Relaxed structures from a DFT study of one Bi atom on free-standing graphene with a Stone-Wales defect

They can include metastable forms and reference structures, such as a clean host or a free molecule. Learned potentials proposed many of the starting structures, and made any amorphous part.

A slab (BiC72, net moment 1 μB), relaxed in r2SCAN+rVV10:
73
Lattice="14.7285 0 0 -7.3642 12.7552 0 0 0 14" pbc="T T F"
C 5.489 8.071 5.265
C 4.242 8.791 5.265
C 4.297 6.013 5.437
C 3.056 6.73 5.437
C 5.529 6.679 5.358
C 3.017 8.129 5.358
C 6.718 8.737 5.389
C 4.204 10.188 5.389
C 6.776 5.982 5.508
C 1.79 8.861 5.508
C 6.649 10.103 5.539
C 5.422 10.812 5.539
C 4.336 4.625 5.634
C 1.835 6.07 5.633
C 7.999 6.683 5.607
C 7.962 8.099 5.594
C 1.786 10.271 5.607
C 3.03 10.947 5.594
C 5.564 3.893 5.709
C 6.799 4.575 5.654
C 0.586 6.767 5.709
C 0.56 8.177 5.653
C 8.031 3.865 5.802
C 3.12 3.978 5.827
C 1.882 4.693 5.827
C 9.228 5.985 5.788
C -0.671 8.889 5.802
C 9.129 8.882 5.834
C 0.566 10.985 5.788
C 3.125 12.348 5.834
C 9.25 0.319 5.903
C 6.794 1.768 5.918
C 5.571 2.49 5.886
C 8.041 2.45 5.896
C 9.262 4.563 5.858
C -0.632 6.072 5.885
C 10.424 6.731 5.883
C -1.869 6.769 5.918
C -4.352 8.172 5.903
C -1.901 8.191 5.896
C -0.682 10.304 5.858
C 0.614 12.395 5.883
C 11.777 0.241 6.017
C 6.743 0.355 5.96
C 9.281 1.731 5.962
C 4.333 1.819 6.035
C 10.542 2.412 6.045
C 10.5 3.848 6.001
C 11.708 4.579 6.036
C -0.594 4.664 6.035
C -3.067 6.019 5.96
C -3.145 8.905 5.963
C -5.683 10.321 6.018
C -3.185 10.337 6.045
C 7.704 10.886 5.974
C -1.92 11.019 6.001
C 5.572 12.117 5.973
C -1.891 12.431 6.037
C 4.236 0.404 6.139
C 3.164 2.599 6.051
C -1.771 3.872 6.139
C 0.666 4.041 6.051
C 11.793 1.682 6.155
C -4.443 11.056 6.155
C 1.961 1.983 6.288
C 13.035 2.422 6.274
C 0.734 2.691 6.288
C 7.003 12.133 6.33
C -4.423 12.502 6.275
C 1.79 0.623 6.441
C -0.359 1.863 6.441
C 0.316 0.551 6.626
Bi 7.12 12.334 8.735

A slab (BiC72, net moment 1 μB), relaxed in r2SCAN+rVV10:
73
Lattice="14.7285 0 0 -7.3642 12.7552 0 0 0 14" pbc="T T F"
C 5.485 8.078 5.288
C 4.237 8.798 5.288
C 5.525 6.689 5.433
C 3.015 8.138 5.434
C 6.717 8.747 5.372
C 4.2 10.2 5.372
C 6.651 10.117 5.487
C 5.421 10.827 5.487
C 4.296 6.027 5.569
C 6.773 5.994 5.576
C 3.055 6.743 5.569
C 7.998 6.695 5.64
C 7.962 8.111 5.594
C 1.788 8.872 5.577
C 1.783 10.283 5.641
C 3.028 10.96 5.595
C 6.797 4.589 5.747
C 0.56 8.19 5.748
C 5.564 3.909 5.845
C 4.337 4.645 5.801
C 9.228 5.997 5.827
C 1.838 6.087 5.801
C 0.588 6.782 5.845
C 9.128 8.895 5.832
C 0.564 10.999 5.828
C 3.124 12.362 5.832
C 9.249 0.331 5.926
C 8.03 3.878 5.872
C 9.262 4.575 5.908
C 10.424 6.744 5.921
C -4.353 8.185 5.926
C -0.672 8.902 5.872
C -0.684 10.318 5.908
C 7.704 10.901 5.93
C 5.573 12.131 5.93
C 0.612 12.409 5.921
C 11.777 0.254 6.004
C 6.742 0.368 6.023
C 9.282 1.743 6
C 6.793 1.781 6.002
C 5.571 2.506 6.011
C 8.041 2.463 5.961
C 10.501 3.86 6.047
C 3.125 4.001 6.028
C 1.887 4.715 6.029
C -3.068 6.032 6.023
C -0.631 6.087 6.012
C -1.87 6.783 6.003
C -1.903 8.204 5.962
C -3.147 8.919 6
C -5.685 10.336 6.004
C -1.923 11.033 6.047
C 10.543 2.424 6.078
C 11.708 4.592 6.1
C -3.188 10.351 6.079
C -1.893 12.445 6.1
C 4.235 0.417 6.226
C 11.794 1.692 6.174
C 4.334 1.835 6.173
C 3.167 2.618 6.234
C -1.772 3.885 6.226
C 0.668 4.061 6.234
C -0.594 4.68 6.173
C -4.447 11.069 6.174
C 13.034 2.431 6.33
C 7.002 12.146 6.288
C -4.427 12.512 6.33
C 1.961 1.996 6.444
C 0.733 2.705 6.444
C 1.786 0.629 6.518
C -0.363 1.87 6.518
C 0.307 0.549 6.652
Bi 7.064 12.254 8.712

A slab (BiC72, net moment 1 μB), relaxed in r2SCAN+rVV10:
73
Lattice="14.7285 0 0 -7.3642 12.7552 0 0 0 14" pbc="T T F"
C 5.479 8.062 5.307
C 4.231 8.782 5.307
C 6.712 8.732 5.37
C 4.194 10.186 5.37
C 5.519 6.675 5.475
C 3.01 8.124 5.475
C 6.647 10.105 5.464
C 5.416 10.815 5.464
C 4.292 6.015 5.632
C 6.768 5.98 5.612
C 3.052 6.731 5.632
C 7.957 8.098 5.598
C 1.784 8.858 5.612
C 3.023 10.946 5.598
C 7.994 6.682 5.659
C 1.779 10.27 5.659
C 6.792 4.577 5.792
C 9.224 5.984 5.846
C 0.556 8.177 5.792
C 9.124 8.883 5.83
C 0.56 10.987 5.846
C 3.119 12.35 5.83
C 9.244 0.319 5.936
C 5.56 3.898 5.904
C 8.026 3.865 5.904
C 4.333 4.635 5.874
C 9.258 4.563 5.93
C 1.836 6.077 5.874
C 10.42 6.731 5.937
C 0.585 6.77 5.904
C -4.358 8.172 5.936
C -0.677 8.89 5.904
C -0.689 10.306 5.93
C 7.7 10.89 5.908
C 5.569 12.12 5.908
C 0.607 12.396 5.937
C 11.774 0.242 5.995
C 6.738 0.355 6.048
C 9.278 1.73 6.014
C 6.789 1.769 6.037
C 8.037 2.45 5.99
C -3.072 6.019 6.048
C -1.874 6.77 6.037
C -1.908 8.192 5.99
C -3.152 8.906 6.014
C -5.689 10.324 5.995
C 10.539 2.41 6.09
C 5.567 2.494 6.063
C 10.497 3.847 6.065
C 3.122 3.991 6.109
C 11.704 4.579 6.124
C 1.884 4.706 6.109
C -0.635 6.075 6.063
C -3.193 10.339 6.09
C -1.928 11.021 6.065
C -1.898 12.432 6.124
C 11.791 1.679 6.178
C 4.33 1.823 6.226
C -0.598 4.668 6.226
C -4.453 11.057 6.178
C 4.23 0.404 6.257
C 13.03 2.417 6.348
C 3.164 2.606 6.303
C -1.776 3.871 6.257
C 0.664 4.049 6.303
C 6.998 12.134 6.265
C -4.433 12.499 6.348
C 1.779 0.614 6.541
C -0.37 1.854 6.541
C 1.956 1.982 6.499
C 0.727 2.692 6.499
C 0.299 0.53 6.655
Bi 7.037 12.202 8.693

A slab (BiC72, net moment 1 μB), relaxed in r2SCAN+rVV10:
73
Lattice="14.7285 0 0 -7.3642 12.7552 0 0 0 14" pbc="T T F"
C 6.683 8.702 5.248
C 6.625 10.074 5.169
C 5.396 10.787 5.181
C 5.452 8.032 5.334
C 4.213 8.749 5.335
C 4.179 10.151 5.259
C 7.938 8.079 5.423
C 3.012 10.927 5.439
C 7.709 10.916 5.373
C 5.587 12.146 5.396
C 9.113 8.877 5.532
C 7.044 12.219 5.515
C 11.783 0.24 5.6
C 6.748 5.967 5.639
C 5.495 6.658 5.575
C 7.973 6.668 5.564
C 3 8.1 5.567
C 1.776 8.84 5.625
C -5.701 10.333 5.562
C 1.771 10.252 5.564
C 3.117 12.341 5.561
C 9.239 0.309 5.701
C 9.209 5.973 5.688
C 10.409 6.723 5.728
C -4.37 8.164 5.676
C 0.551 10.974 5.689
C 0.602 12.387 5.743
C 9.266 1.72 5.775
C 11.789 1.679 5.815
C 8.024 2.437 5.845
C 10.527 2.404 5.803
C 10.487 3.835 5.834
C 8.012 3.853 5.81
C 6.775 4.567 5.817
C 9.242 4.553 5.77
C 4.279 6.005 5.816
C 3.041 6.719 5.805
C -1.92 8.177 5.818
C 0.549 8.163 5.791
C -3.163 8.896 5.752
C -0.687 8.877 5.787
C -3.204 10.333 5.783
C -0.697 10.293 5.758
C -1.941 11.013 5.823
C -4.463 11.064 5.781
C 6.731 0.344 5.876
C 6.777 1.755 5.928
C 11.694 4.567 5.916
C -3.084 6.009 5.859
C -1.885 6.756 5.899
C -1.908 12.422 5.918
C 0.305 0.524 6.034
C 5.548 3.889 6.004
C -0.647 6.057 6.034
C 1.823 6.066 6.042
C 0.577 6.759 5.968
C -4.444 12.492 6.014
C 4.218 0.388 6.074
C 13.001 2.409 6.06
C 5.555 2.478 6.069
C -1.794 3.852 6.084
C 4.321 4.625 6.074
C 1.751 0.601 6.224
C 4.317 1.804 6.218
C -0.607 4.652 6.202
C 3.115 3.979 6.347
C 1.865 4.695 6.323
C -0.4 1.778 6.375
C 3.155 2.579 6.447
C 0.638 4.039 6.444
C 1.939 1.936 6.548
C 0.697 2.657 6.667
Bi -0.228 1.788 8.831

A slab (BiC72, net moment 1 μB), relaxed in r2SCAN+rVV10:
73
Lattice="14.7285 0 0 -7.3642 12.7552 0 0 0 14" pbc="T T F"
C 3.124 3.958 5.279
C 1.876 4.678 5.278
C 3.16 2.557 5.37
C 0.644 4.009 5.37
C 4.347 4.619 5.417
C 1.836 6.068 5.417
C 1.94 1.929 5.492
C 0.711 2.639 5.492
C 4.307 6.015 5.544
C 3.066 6.732 5.544
C 4.333 1.797 5.592
C 5.578 2.474 5.633
C 5.573 3.885 5.562
C -0.6 4.646 5.591
C -0.637 6.062 5.633
C 0.588 6.764 5.563
C 6.802 4.568 5.732
C 0.565 8.169 5.733
C 4.238 0.395 5.834
C 6.797 1.758 5.822
C -1.767 3.862 5.832
C 6.774 5.976 5.825
C 5.524 6.672 5.774
C -1.866 6.76 5.822
C 3.025 8.114 5.774
C 1.798 8.849 5.825
C 6.749 0.349 5.918
C 1.788 0.626 5.939
C -0.342 1.856 5.937
C 8.046 2.439 5.902
C 8.034 3.855 5.863
C 11.715 4.573 5.924
C -3.062 6.014 5.918
C -1.9 8.182 5.903
C -0.668 8.879 5.864
C -1.887 12.426 5.926
C 9.284 1.725 6.045
C 13.046 2.422 6.008
C 10.509 3.839 5.997
C 9.264 4.553 5.955
C 9.231 5.975 5.994
C 7.993 6.671 5.997
C 10.43 6.725 6.019
C 5.476 8.044 6
C 4.238 8.758 6
C -3.139 8.897 6.046
C -0.679 10.294 5.956
C 1.791 10.252 5.997
C -1.92 11.014 5.999
C 0.569 10.976 5.994
C 0.619 12.389 6.019
C -4.416 12.504 6.01
C 9.255 0.313 6.096
C 10.549 2.406 6.078
C -4.347 8.166 6.098
C -3.181 10.334 6.08
C 11.808 1.688 6.176
C 7.955 8.078 6.161
C 6.694 8.698 6.216
C 9.134 8.873 6.223
C 4.196 10.14 6.215
C 3.028 10.923 6.159
C -4.432 11.065 6.179
C 3.127 12.341 6.221
C 11.789 0.245 6.331
C 0.36 0.612 6.298
C -5.672 10.326 6.334
C 6.629 10.052 6.435
C 5.401 10.761 6.434
C 7.725 10.887 6.521
C 5.575 12.128 6.518
C 7.055 12.208 6.661
Bi 0.29 0.501 8.722
